Relaxed surfaces of EuCd7Zn8Te8Se8 (R3m)

Miller indices refer to the conventional cell with roughly a = 8.7 Å, c = 42.4 Å. A slab's termination, or an adsorbate's site, needn't be the most stable one. Unless it was free, the lattice is the bulk crystal's, which may come from another functional.

A (01-15) slab (14 Cd, 2 Eu, 16 Se, 16 Te and 16 Zn atoms, net moment 0.1 μB), relaxed in r2SCAN+rVV10 with the first 32 atoms held:
64
Lattice="8.6682 0 0 -4.3341 18.9221 0 0 0 25.6386" pbc="T T F"
Zn 0 2.078 10.621
Zn -2.136 11.471 10.586
Zn 2.136 11.471 10.586
Zn 4.334 2.107 10.678
Te 0 9.977 10.913
Te 2.172 0.591 10.983
Te 6.496 0.591 10.983
Te 4.334 10.038 10.97
Cd 2.163 5.432 11.913
Cd 6.505 5.432 11.913
Cd 0 14.912 11.915
Eu 4.334 14.879 11.898
Se 0 3.918 12.243
Se -2.023 13.254 12.244
Se 2.023 13.254 12.244
Se 4.334 3.944 12.277
Zn 0 9.025 13.362
Zn 4.334 9.054 13.435
Zn -2.147 18.57 13.468
Zn 2.147 18.57 13.468
Te 2.169 7.558 13.783
Te 6.499 7.558 13.783
Te 0 17.038 13.792
Te 4.334 17.196 13.94
Cd 4.334 2.927 14.706
Cd 0 2.954 14.724
Cd -2.175 12.421 14.741
Cd 2.175 12.421 14.741
Se 0 10.937 14.872
Se 2.174 1.47 15.084
Se 6.494 1.47 15.084
Se 4.334 10.901 15.062
Te 0 2.723 8.028
Te -2.17 12.234 8.023
Te 2.17 12.234 8.023
Te 4.334 2.697 8.057
Zn 4.334 13.563 8.346
Zn 2.175 4.01 8.409
Zn 6.493 4.01 8.409
Zn 0 13.532 8.401
Se 4.334 15.884 9.011
Se 2.185 6.257 9.255
Se 6.483 6.257 9.255
Se 0 15.776 9.269
Cd -2.158 17.169 9.632
Cd 2.158 17.169 9.632
Cd 0 7.561 9.716
Cd 4.334 7.615 9.776
Zn 2.133 6.359 16.348
Zn 6.536 6.359 16.348
Zn 0 15.811 16.349
Zn 4.334 15.833 16.446
Te 4.334 4.968 16.608
Te 0 4.905 16.673
Te -2.159 14.365 16.694
Te 2.159 14.365 16.694
Cd 4.334 9.14 17.103
Cd -2.197 18.673 17.075
Cd 2.197 18.673 17.075
Eu 0 10.216 17.665
Se 2.08 8.29 17.861
Se 6.588 8.29 17.861
Se 0 17.669 17.936
Se 4.334 17.666 18.07

A (01-15) slab (14 Cd, 2 Eu, 16 Se, 16 Te and 16 Zn atoms, net moment 0.3 μB), relaxed in r2SCAN+rVV10 with the first 32 atoms held:
64
Lattice="8.6682 0 0 -4.3341 18.9221 0 0 0 25.5898" pbc="T T F"
Zn 4.334 13.988 10.506
Zn 2.147 4.611 10.612
Zn 6.521 4.611 10.612
Zn 0 14.018 10.579
Te 0 3.079 10.936
Te -2.165 12.522 10.927
Te 2.165 12.522 10.927
Te 4.334 3.238 11.084
Cd 0 7.891 11.85
Cd 4.334 7.918 11.868
Cd -2.159 17.385 11.885
Cd 2.159 17.385 11.885
Se 4.334 15.9 12.017
Se 2.16 6.434 12.228
Se 6.508 6.434 12.228
Se 0 15.864 12.206
Zn 0 2.078 13.397
Zn -2.136 11.471 13.362
Zn 2.136 11.471 13.362
Zn 4.334 2.107 13.454
Te 0 9.977 13.688
Te 4.334 10.038 13.745
Te 2.172 0.591 13.759
Te 6.496 0.591 13.759
Cd 2.163 5.432 14.689
Cd 6.505 5.432 14.689
Cd 0 14.912 14.691
Eu 4.334 14.879 14.674
Se 0 3.918 15.019
Se -2.023 13.254 15.019
Se 2.023 13.254 15.019
Se 4.334 3.944 15.053
Te 2.21 5.136 7.961
Te 6.459 5.136 7.961
Te 0 14.856 8.044
Te 4.334 14.851 7.983
Zn 0 6.408 8.34
Zn 4.334 6.515 8.385
Zn -2.18 16.179 8.434
Zn 2.18 16.179 8.434
Eu 4.334 1.532 8.556
Se 0 8.676 9.17
Se 4.334 8.756 9.216
Se -2.047 18.425 9.278
Se 2.047 18.425 9.278
Cd 0 0.619 9.712
Cd -2.134 10.073 9.736
Cd 2.134 10.073 9.736
Zn 0 8.767 16.341
Zn 4.334 8.805 16.325
Zn -2.157 18.355 16.385
Zn 2.157 18.355 16.385
Te 2.176 7.381 16.627
Te 6.492 7.381 16.627
Te 0 16.888 16.616
Te 4.334 17.005 16.831
Cd 0 2.248 17.061
Cd 4.334 2.329 17.103
Cd -2.115 11.595 17.055
Cd 2.115 11.595 17.055
Se 4.334 10.672 17.913
Se 2.183 1.293 17.977
Se 6.485 1.293 17.977
Se 0 10.561 18.011
